Relaxed point defects in CuBe2GaTe4 (I-42m)

Each is one defect in a periodic cell, named by the atoms that it adds and removes. Nearby atoms may have rearranged, and its site needn't be the most stable one. Unless it was free, the lattice is the bulk crystal's, which may come from another functional.

Li in place of one Be atom (Be31Cu16Ga16LiTe64, charge -1), relaxed in r2SCAN+rVV10:
128
Lattice="0 -11.6359 -11.6296 -11.6359 0 -11.6296 11.6359 0 -11.6296" pbc="T T T"
Li -0.007 -8.729 -31.973
Te -1.596 -10.24 -30.575
Te 1.471 -10.157 -27.549
Te -4.341 -10.149 -27.51
Te -1.476 -7.297 -27.549
Be -8.727 -11.632 -26.159
Be 2.893 -11.631 -26.177
Be 8.725 -11.622 -26.15
Be -0.002 -8.727 -26.184
Be 5.811 -8.722 -26.166
Be -2.9 -5.824 -26.178
Be -0.001 -2.905 -26.158
Te -7.221 -10.213 -24.823
Te -1.418 -10.213 -24.81
Te 4.39 -10.217 -24.815
Te -4.395 -7.239 -24.814
Te 1.417 -7.242 -24.81
Te -1.425 -4.398 -24.809
Cu 0 -11.634 -23.264
Cu 5.816 -11.629 -23.263
Ga -2.912 -8.731 -23.264
Ga 2.91 -8.724 -23.264
Cu -5.822 -5.829 -23.263
Cu -0.002 -5.821 -23.265
Ga -2.908 -2.913 -23.254
Ga -8.718 -8.776 -23.243
Te -10.131 -10.316 -21.756
Te -4.399 -10.213 -21.709
Te 1.421 -10.211 -21.711
Te 7.235 -10.211 -21.71
Te -7.244 -7.242 -21.709
Te -1.427 -7.24 -21.711
Te 4.393 -7.238 -21.71
Te -4.405 -4.4 -21.712
Te 1.414 -4.395 -21.714
Te -1.434 -1.419 -21.708
Be 2.905 -5.813 -20.351
Be 2.909 -11.634 -20.346
Be -5.829 -8.725 -20.348
Be -0.003 -8.726 -20.348
Be 5.82 -8.728 -20.348
Be -8.695 -5.786 -20.318
Be -2.917 -5.819 -20.347
Be -0.006 -2.903 -20.35
Be 5.815 -2.908 -20.348
Be -2.95 -0.034 -20.321
Te -7.313 -10.152 -18.993
Te -1.489 -10.149 -18.988
Te 4.328 -10.147 -18.985
Te -4.333 -7.308 -18.986
Te 1.484 -7.305 -18.989
Te 7.308 -7.304 -18.994
Te -7.283 -4.303 -18.984
Te -1.492 -4.333 -18.99
Te 4.325 -4.328 -18.989
Te -4.359 -1.518 -18.985
Te 1.48 -1.489 -18.991
Te -10.047 -7.219 -18.947
Ga -5.821 -11.63 -17.453
Ga -11.587 -5.807 -17.457
Ga 5.816 -5.826 -17.453
Ga -0.052 -0.013 -17.458
Cu -8.708 -8.724 -17.43
Cu -2.91 -8.727 -17.442
Cu 2.905 -8.728 -17.442
Cu 8.705 -8.731 -17.431
Ga -5.825 -5.819 -17.439
Ga -0.006 -5.818 -17.439
Cu -2.913 -2.913 -17.442
Cu 2.898 -2.909 -17.447
Ga -5.815 -0.001 -17.44
Te -4.337 -10.147 -15.893
Te 1.482 -10.142 -15.887
Te -7.301 -7.303 -15.88
Te -1.49 -7.306 -15.889
Te 4.327 -7.304 -15.892
Te -10.153 -4.305 -15.874
Te -4.336 -4.333 -15.892
Te 1.485 -4.335 -15.886
Te 7.302 -4.332 -15.899
Te -7.308 -1.482 -15.891
Te -1.489 -1.511 -15.875
Te 4.326 -1.485 -15.9
Be -0.006 -8.725 -14.512
Be 5.816 -8.73 -14.537
Be -8.731 -5.81 -14.534
Be -2.917 -5.818 -14.529
Be 2.9 -5.83 -14.521
Be -5.82 -2.906 -14.531
Be -0.006 -2.911 -14.529
Be 5.813 -2.909 -14.537
Be -2.909 -0.005 -14.535
Te -1.435 -10.202 -13.154
Te 1.428 -7.254 -13.152
Te -4.421 -7.241 -13.193
Te -7.242 -4.395 -13.175
Te -1.423 -4.389 -13.187
Te 4.393 -4.397 -13.174
Te -10.217 -1.43 -13.186
Te -4.395 -1.421 -13.173
Te 1.42 -1.423 -13.177
Te 7.236 -1.424 -13.174
Ga -2.923 -8.68 -11.614
Cu -5.82 -5.815 -11.632
Cu -0.003 -5.799 -11.644
Ga -8.728 -2.904 -11.63
Ga -2.911 -2.914 -11.628
Ga 2.902 -2.909 -11.622
Cu -5.819 -0.001 -11.633
Cu 11.633 -0.022 -11.646
Te -1.513 -7.138 -10.127
Te -4.426 -4.37 -10.08
Te 1.426 -4.399 -10.076
Te -7.214 -1.446 -10.081
Te -1.42 -1.42 -10.082
Te 4.396 -1.417 -10.082
Be -2.94 -5.784 -8.746
Be -0.002 -2.914 -8.718
Be 5.813 -2.909 -8.718
Be -8.702 -0.032 -8.748
Be -2.911 -0.002 -8.72
Te -1.485 -4.33 -7.359
Te -4.329 -1.491 -7.359
Te 1.486 -1.485 -7.358
Cu -2.903 -2.91 -5.816
Cu 2.909 -2.905 -5.811
Ga 0.001 0 -5.807
Te -1.495 -1.481 -4.256
